Relaxed structures: Cu(001) on PbF2(111) (fluorite structure)

The metal film is strained to fit the substrate, and the learned potential PET-MAD placed it. DFT then relaxed the substrate's upper half and the film's two nearest planes, with the rest of the film rigid.

The substrate's slab alone (30 F and 15 Pb atoms), relaxed in r2SCAN+rVV10:
45
Lattice="-6.248 3.6073 0 -8.3307 -7.2146 0 0 0 26.7714" pbc="T T F"
F -8.332 -4.811 5.5
F -10.415 -1.204 5.5
F -6.25 -1.204 5.5
F -2.084 -1.204 5.5
F -4.167 2.404 5.5
Pb -12.5 -2.408 6.155
Pb -8.335 -2.408 6.155
Pb -4.17 -2.408 6.155
Pb -6.252 1.199 6.155
Pb -2.087 1.199 6.155
F -10.415 -3.609 7.05
F -6.249 -3.609 7.05
F -8.332 -0.001 7.05
F -4.167 -0.001 7.05
F -0.001 -0.001 7.05
F -12.498 -2.406 8.611
F -8.333 -2.406 8.611
F -4.167 -2.406 8.611
F -6.25 1.201 8.611
F -2.085 1.201 8.611
Pb -10.413 -3.607 9.525
Pb -6.248 -3.607 9.525
Pb -8.331 0 9.525
Pb -4.165 0 9.525
Pb 0 0 9.525
F -8.333 -4.811 10.438
F -10.415 -1.204 10.438
F -6.25 -1.204 10.438
F -2.085 -1.204 10.438
F -4.167 2.403 10.438
F -10.416 -3.61 11.998
F -6.251 -3.61 11.998
F -8.334 -0.003 11.998
F -4.168 -0.003 11.998
F -0.003 -0.003 11.998
Pb -8.335 -4.812 12.892
Pb -10.417 -1.204 12.892
Pb -6.252 -1.204 12.892
Pb -2.087 -1.204 12.892
Pb -4.169 2.403 12.892
F -12.5 -2.408 13.55
F -8.334 -2.408 13.55
F -4.169 -2.408 13.55
F -6.252 1.199 13.55
F -2.086 1.199 13.55

The strained film alone (48 Cu atoms), relaxed in r2SCAN+rVV10:
48
Lattice="-6.248 3.6073 0 -8.3307 -7.2146 0 0 0 26.7714" pbc="T T F"
Cu -9.975 -4.665 15.804
Cu -7.545 -4.064 15.804
Cu -5.116 -3.463 15.804
Cu -13.099 -2.862 15.804
Cu -10.669 -2.26 15.804
Cu -8.24 -1.659 15.804
Cu -5.81 -1.058 15.804
Cu -3.38 -0.457 15.804
Cu -0.95 0.145 15.804
Cu -8.934 0.746 15.804
Cu -6.504 1.347 15.804
Cu -4.074 1.948 15.804
Cu -8.413 -5.567 17.562
Cu -5.983 -4.966 17.562
Cu -11.537 -3.764 17.562
Cu -9.107 -3.162 17.562
Cu -6.678 -2.561 17.562
Cu -4.248 -1.96 17.562
Cu -1.818 -1.359 17.562
Cu -9.802 -0.758 17.562
Cu -7.372 -0.156 17.562
Cu -4.942 0.445 17.562
Cu -2.512 1.046 17.562
Cu -5.636 2.85 17.562
Cu -9.976 -4.665 19.392
Cu -7.546 -4.063 19.392
Cu -5.116 -3.462 19.392
Cu -13.1 -2.861 19.392
Cu -10.67 -2.26 19.392
Cu -8.24 -1.659 19.392
Cu -5.81 -1.057 19.392
Cu -3.381 -0.456 19.392
Cu -0.951 0.145 19.392
Cu -8.934 0.746 19.392
Cu -6.505 1.347 19.392
Cu -4.075 1.949 19.392
Cu -8.414 -5.566 21.173
Cu -5.984 -4.965 21.173
Cu -11.538 -3.763 21.173
Cu -9.108 -3.162 21.173
Cu -6.678 -2.56 21.173
Cu -4.248 -1.959 21.173
Cu -1.819 -1.358 21.173
Cu -9.802 -0.757 21.173
Cu -7.372 -0.156 21.173
Cu -4.943 0.446 21.173
Cu -2.513 1.047 21.173
Cu -5.637 2.851 21.173
